Relaxed surfaces of MgGeO3 (R3c)

Miller indices refer to the conventional cell with roughly a = 5.0 Å, c = 13.1 Å. A slab's termination, or an adsorbate's site, needn't be the most stable one. Unless it was free, the lattice is the bulk crystal's, which may come from another functional.

A (11-20) slab (10 Ge, 10 Mg and 30 O atoms), relaxed in r2SCAN:
50
Lattice="5.2445 0 0 0.4958 7.2225 0 0 0 26.3027" pbc="T T F"
O 1.222 3.913 7.204
O 4.981 7.182 7.219
O 2.233 1.512 7.392
Mg 0.228 1.668 7.78
Ge 3.006 0.066 8.146
Ge 2.527 3.241 8.084
Mg 0.881 5.72 8.066
O 2.911 5.633 8.423
O 4.138 2.912 8.706
O 0.907 0.364 9.169
O 1.745 3.089 9.747
O 3.559 0.376 9.858
O 5.447 5.32 9.98
Mg 3.426 5.73 10.487
Mg 3.24 2.16 10.649
Ge 0.079 0.113 10.677
Ge 0.366 3.698 10.746
O 5.2 1.891 11.283
O 3.812 3.991 11.499
O 2.039 6.687 11.66
O 4.688 6.708 12.151
O 1.222 3.994 12.31
O 2.64 1.813 12.538
Ge 2.735 0.054 13.124
Mg 0.9 5.769 13.143
Mg 0.652 2.158 13.16
Ge 2.982 3.665 13.178
O 2.888 5.425 13.764
O 0.975 0.383 13.992
O 4.44 3.097 14.152
O 1.791 3.076 14.642
O 3.564 0.38 14.804
O 5.447 5.502 15.02
Ge 0.119 0.087 15.556
Ge 0.327 3.724 15.625
Mg 3.488 5.771 15.653
Mg 3.178 2.119 15.815
O 5.199 1.709 16.323
O 3.807 3.988 16.444
O 1.993 6.7 16.555
O 1.155 3.975 17.134
O 4.386 6.524 17.597
O 2.663 2.021 17.88
Mg 0.634 2.109 18.237
Ge 3.254 3.677 18.157
Ge 2.775 6.852 18.219
Mg 0.476 5.28 18.522
O 2.48 5.123 18.911
O 0.974 0.301 19.099
O 4.734 3.571 19.084

A (10-14) slab (16 Ge, 16 Mg and 48 O atoms), relaxed in r2SCAN with the first 32 atoms held:
80
Lattice="7.2395 0 0 0 9.9809 0 0 0 24.7844" pbc="T T F"
Mg 2.328 0 10.866
Mg 5.947 0 10.866
Mg 2.328 4.99 10.866
Mg 5.947 4.99 10.866
Ge 0.218 2.495 11.259
Ge 3.838 2.495 11.259
Ge 0.218 7.486 11.259
Ge 3.838 7.486 11.259
O 5.576 1.886 11.464
O 1.957 3.104 11.464
O 5.576 6.877 11.464
O 1.957 8.095 11.464
O 3.177 1.001 12.392
O 6.797 3.99 12.392
O 3.177 5.991 12.392
O 6.797 8.98 12.392
O 0.397 1.61 13.031
O 4.017 3.381 13.031
O 0.397 6.6 13.031
O 4.017 8.371 13.031
Mg 2.148 2.495 13.482
Mg 5.768 2.495 13.482
Mg 2.148 7.486 13.482
Mg 5.768 7.486 13.482
Ge 0.039 0 13.876
Ge 3.659 0 13.876
Ge 0.039 4.99 13.876
Ge 3.659 4.99 13.876
O 5.397 0.609 14.08
O 1.777 4.382 14.08
O 5.397 5.599 14.08
O 1.777 9.372 14.08
O 3.909 1.136 7.267
O 0.29 8.845 7.267
O 0.601 1.794 7.739
O 4.328 3.685 7.705
O 0.709 6.296 7.705
O 4.22 8.187 7.739
Mg 5.65 2.171 7.821
Mg 2.03 7.81 7.821
Mg 2.583 2.414 8.054
Mg 6.203 7.567 8.054
Ge 0.43 0.174 8.42
Ge 4.05 9.807 8.42
O 5.805 0.455 8.855
O 2.132 4.304 8.88
Ge 4.069 4.935 8.865
Ge 0.449 5.046 8.865
O 5.752 5.677 8.88
O 2.185 9.526 8.855
O 3.372 1.595 9.837
O 6.929 3.549 9.766
O 3.309 6.432 9.766
O 6.992 8.386 9.837
O 0.566 0.902 10.526
O 4.186 9.079 10.526
O 4.211 4.157 10.571
O 0.591 5.824 10.571
O 6.702 3.475 15.019
O 3.082 6.506 15.019
O 2.876 1.385 15.063
O 6.496 8.596 15.063
O 3.935 4.119 15.736
O 0.315 5.862 15.736
O 0.136 0.973 16.125
O 3.756 9.007 16.125
Mg 5.476 0.173 16.186
Mg 1.857 9.807 16.186
Ge 3.468 2.517 16.331
Mg 5.713 4.879 16.331
Mg 2.093 5.102 16.331
Ge 7.088 7.464 16.331
Ge 0.116 2.703 16.544
Ge 3.736 7.278 16.544
O 1.861 3.103 16.894
O 5.481 6.878 16.894
O 4.591 1.591 17.174
O 0.971 8.39 17.174
O 6.538 3.686 17.648
O 2.918 6.295 17.648

A (11-26) slab (14 Ge, 14 Mg and 42 O atoms), relaxed in r2SCAN with the first 30 atoms held:
70
Lattice="7.2395 0 0 -3.4401 7.9297 0 0 0 25.0415" pbc="T T F"
O -0.083 7.888 10.453
O 2.136 2.25 10.635
Mg -1.113 4.228 10.577
Mg 2.507 4.228 10.577
O 0.756 5.213 10.712
O 5.756 1.101 11.037
Ge 0.398 1.743 11.029
Ge 4.018 1.743 11.029
O 3.537 5.999 11.113
O 4.376 3.541 11.296
O -0.083 3.177 12.099
Mg -0.933 7.447 12.224
Mg 2.687 7.447 12.224
O -1.304 5.469 12.282
O 0.756 0.502 12.358
O 2.316 4.32 12.684
Ge 0.578 4.962 12.676
Ge 4.197 4.962 12.676
O 3.537 1.288 12.76
O 0.936 6.76 12.942
O 3.716 6.396 13.746
O 5.936 0.758 13.928
Mg -0.933 2.736 13.87
Mg 2.687 2.736 13.87
O 4.556 3.721 14.004
Ge 0.578 0.251 14.322
Ge 4.197 0.251 14.322
O -1.124 7.538 14.33
O 0.097 4.506 14.406
O 0.936 2.049 14.589
O 4.868 3.874 6.818
O -0.466 1.669 7.072
O 0.534 4.663 7.286
Mg -1.406 5.585 7.293
Mg 2.214 5.843 7.384
O 2.192 2.382 7.504
O 4.084 6.564 7.524
Ge 0.449 2.955 7.673
Ge 3.752 3.23 7.903
O -0.158 7.149 7.854
Mg 2.375 0.799 8.739
Mg 6.038 1 8.765
O 3.064 4.584 8.805
O 4.258 1.941 9.045
O 2.099 6.952 9.048
Ge 4.02 6.458 9.335
O -1.517 5.676 9.4
O -0.148 2.827 9.451
Ge 0.36 6.511 9.453
O 0.609 0.32 9.639
Mg 2.745 5.791 15.252
O 3.71 1.614 15.435
Mg -0.707 5.872 15.506
O 1.116 6.873 15.627
O 2.481 3.906 15.666
O -1.09 2.9 15.966
Ge 4.342 3.403 16.045
O 3.707 7.731 16.007
Ge 0.76 3.317 16.128
O 4.726 5.265 16.149
O 0.364 5.025 17.163
Ge -2.826 6.661 17.247
Mg 2.852 1.304 17.524
Mg 5.994 1.665 17.526
O 0.938 2.155 17.45
Ge 1.219 6.562 17.479
O 4.229 2.799 17.69
O -1.304 7.282 17.69
O 2.9 6.07 17.937
O 4.61 0.233 18.103

A (01-15) slab (10 Ge, 10 Mg and 30 O atoms), relaxed in r2SCAN with the first 18 atoms held:
50
Lattice="4.9905 0 0 2.4952 8.4314 0 0 0 25.3292" pbc="T T F"
Mg 2.495 7.785 10.871
Ge 2.495 4.497 11.01
O 6.485 6.053 11.104
O 0.609 1.302 11.43
O 4.105 5.152 11.653
Mg 2.495 1.723 11.994
Ge 4.99 6.866 12.133
O 5.991 8.423 12.228
O 1.886 3.671 12.554
O 3.381 7.522 12.776
Mg 4.99 4.092 13.117
Ge 4.99 0.804 13.257
O 3.99 2.361 13.351
O 5.599 6.041 13.677
O 1.61 1.46 13.899
Mg 2.495 6.462 14.241
Ge 2.495 3.174 14.38
O 3.496 4.731 14.474
O 2.191 4.283 6.864
O 3.103 7.234 7.178
Mg 0.268 0.656 7.564
Ge 2.352 5.772 7.653
O 2.098 0.995 8.086
O 4.667 2.42 8.213
O 5.676 6.385 8.195
Mg 2.702 3.009 8.259
Ge 5.249 8.005 8.833
O 3.092 5.032 9.22
O 4.328 0.198 9.327
Mg 4.962 5.362 9.761
Ge 4.925 2.255 9.972
O 6.024 3.685 9.995
O 4.383 7.404 10.27
O 3.307 2.744 10.507
O 6.899 8.406 14.743
O 5.909 3.785 15.027
Mg 2.545 0.253 15.231
Ge 4.961 5.55 15.636
O 3.965 7.098 15.649
O 3.112 2.262 15.87
O 6.596 6.162 16.181
Mg 4.942 2.828 16.441
O 0.837 1.082 16.914
Ge 2.478 7.737 16.923
O 4.454 4.609 17.047
O 3.335 0.17 17.339
Ge 2.429 1.663 17.505
Mg 2.722 5.038 17.862
O 2.931 6.914 18.341
O 2.245 3.109 18.362

A (10-10) slab (16 Ge, 16 Mg and 48 O atoms), relaxed in r2SCAN with the first 36 atoms held:
80
Lattice="4.9905 0 0 0 13.1465 0 0 0 24.7905" pbc="T T F"
Ge 0 2.255 10.268
O 3.104 5.336 10.334
Mg 0 6.036 10.268
Ge 0 8.829 10.268
O 1.886 11.909 10.334
Mg 0 12.61 10.268
O 3.496 0.954 10.427
O 1.494 7.527 10.427
O 0.886 0.954 11.482
O 4.105 7.527 11.482
Ge 2.495 0.064 11.708
Mg 2.495 3.845 11.708
Ge 2.495 6.637 11.708
Mg 2.495 10.419 11.708
O 4.382 3.145 11.775
O 0.609 9.718 11.775
O 1.001 5.336 11.868
O 3.99 11.909 11.868
O 3.381 5.336 12.922
O 1.61 11.909 12.922
Mg 0 1.654 13.149
Ge 0 4.446 13.149
Mg 0 8.227 13.149
Ge 0 11.02 13.149
O 3.104 0.954 13.215
O 1.886 7.527 13.215
O 1.494 3.145 13.309
O 3.496 9.718 13.309
O 4.105 3.145 14.363
O 0.886 9.718 14.363
Ge 2.495 2.255 14.589
Mg 2.495 6.036 14.589
Ge 2.495 8.829 14.589
Mg 2.495 12.61 14.589
O 0.609 5.336 14.656
O 4.382 11.909 14.656
O 4.031 1.333 6.866
O 0.959 7.907 6.866
O 4.117 5.221 6.961
O 0.873 11.794 6.961
Mg 4.838 3.296 7.16
Mg 0.152 9.869 7.16
O 1.844 3.287 7.522
Ge 0.085 6.548 7.498
O 3.146 9.86 7.522
Ge 4.905 13.121 7.498
Mg 2.62 1.59 8.507
Mg 2.37 8.164 8.507
O 1.234 5.705 8.617
O 3.756 12.278 8.617
O 0.76 0.873 8.86
Ge 2.375 4.318 8.883
O 4.23 7.446 8.86
Ge 2.616 10.892 8.883
O 4.006 3.165 8.984
O 0.985 9.738 8.984
O 1.566 3.175 10.106
O 3.424 9.748 10.106
O 1.014 0.954 14.751
O 3.976 7.527 14.751
O 3.382 1.016 15.888
O 1.608 7.589 15.888
Mg 4.976 3.905 16.003
Mg 0.015 10.478 16.003
O 1.828 3.162 16.056
O 3.162 9.735 16.056
Ge 0.042 0.189 16.179
O 3.518 5.321 16.163
Ge 4.949 6.762 16.179
O 1.473 11.894 16.163
Ge 2.397 4.494 17.246
Ge 2.594 11.068 17.246
O 0.873 5.327 17.311
O 4.117 11.9 17.311
Mg 2.433 1.722 17.547
Mg 2.557 8.295 17.547
O 0.649 1.039 17.555
O 4.342 7.612 17.555
O 3.176 3.402 18.286
O 1.815 9.975 18.286

A (0001) slab (24 Ge, 24 Mg and 72 O atoms), relaxed in r2SCAN with the first 56 atoms held:
120
Lattice="9.9809 0 0 -4.9905 8.6437 0 0 0 28.167" pbc="T T F"
O 0.609 1.374 11.542
O 5.599 1.374 11.542
O -1.61 3.108 11.542
O 3.381 3.108 11.542
O 1.001 4.162 11.542
O 5.991 4.162 11.542
O -1.886 5.696 11.542
O 3.104 5.696 11.542
O -4.105 7.429 11.542
O 0.886 7.429 11.542
O -1.494 8.484 11.542
O 3.496 8.484 11.542
Mg 2.495 1.441 12.243
Mg 7.486 1.441 12.243
Mg 0 5.762 12.243
Mg 4.99 5.762 12.243
Ge 0 0 12.844
Ge 4.99 0 12.844
Ge -2.495 4.322 12.844
Ge 2.495 4.322 12.844
O 1.61 0.226 13.733
O 6.6 0.226 13.733
O 3.99 1.281 13.733
O 8.98 1.281 13.733
O 1.886 2.815 13.733
O 6.877 2.815 13.733
O -0.886 4.548 13.733
O 4.105 4.548 13.733
O 1.494 5.603 13.733
O 6.485 5.603 13.733
O -0.609 7.137 13.733
O 4.382 7.137 13.733
Mg 0 2.881 14.434
Mg 4.99 2.881 14.434
Mg -2.495 7.203 14.434
Mg 2.495 7.203 14.434
Ge 2.495 1.441 15.035
Ge 7.486 1.441 15.035
Ge 0 5.762 15.035
Ge 4.99 5.762 15.035
O 0.886 1.667 15.924
O 5.876 1.667 15.924
O -1.494 2.721 15.924
O 3.496 2.721 15.924
O 0.609 4.255 15.924
O 5.599 4.255 15.924
O -1.61 5.989 15.924
O 3.381 5.989 15.924
O -3.99 7.043 15.924
O 1.001 7.043 15.924
O -1.886 8.577 15.924
O 3.104 8.577 15.924
Mg 0 0 16.625
Mg 4.99 0 16.625
Mg -2.495 4.322 16.625
Mg 2.495 4.322 16.625
O 2.68 0.594 7.119
O -0.827 6.027 7.12
O 5.633 6.347 7.12
Mg -2.495 7.204 7.316
Ge 2.539 1.322 8.643
Ge -0.126 5.784 8.643
Ge 5.072 5.86 8.643
Ge 7.486 1.44 9.164
O -0.813 1.573 9.283
O 1.571 2.694 9.31
O 6.53 2.831 9.283
O 4.367 4.336 9.31
O 1.547 5.936 9.31
O 1.769 8.561 9.283
O 4.148 1.667 9.386
O -0.631 4.218 9.386
O 3.968 7.081 9.386
O -3.328 5.958 9.48
O -1.001 7.105 9.48
O -3.157 8.547 9.48
Mg 2.495 4.322 10.002
Mg 4.941 0.012 10.122
Mg -2.461 4.359 10.122
Mg 5.005 8.595 10.122
Ge 0.068 2.907 10.563
Ge 4.934 2.928 10.563
Ge 2.484 7.131 10.563
Ge -2.495 7.203 10.629
Ge 0.035 2.873 17.205
Ge 4.991 2.881 17.234
Ge -2.52 7.177 17.205
Ge 2.485 7.238 17.205
O -0.603 1.427 18.116
O 1.703 3.067 18.119
O -0.908 4.225 18.107
O -3.186 5.635 18.119
O 1.786 5.745 18.107
O -0.878 7.318 18.107
O 4.056 7.408 18.116
O -3.453 8.452 18.116
O 1.483 8.585 18.119
O 4.382 1.399 18.183
O 6.579 3.095 18.183
O 4.011 4.15 18.183
Mg 2.468 1.359 18.992
Mg 7.57 1.457 18.992
Mg 4.934 5.827 18.992
Ge -2.326 4.323 19.292
Ge 2.41 4.468 19.292
Mg 0 5.763 19.285
Ge -0.084 8.497 19.292
Ge 0 0 19.543
O 8.396 0.221 20.33
O 3.552 0.281 20.323
O 0.984 1.263 20.33
O 7.962 2.935 20.323
O 0.994 4.336 20.339
O 3.458 5.428 20.323
O -1.732 5.615 20.339
O 5.592 7.16 20.33
O 0.739 7.337 20.339
Mg -0.107 2.79 20.637
Mg 2.628 7.157 20.637
Mg -2.521 7.342 20.637
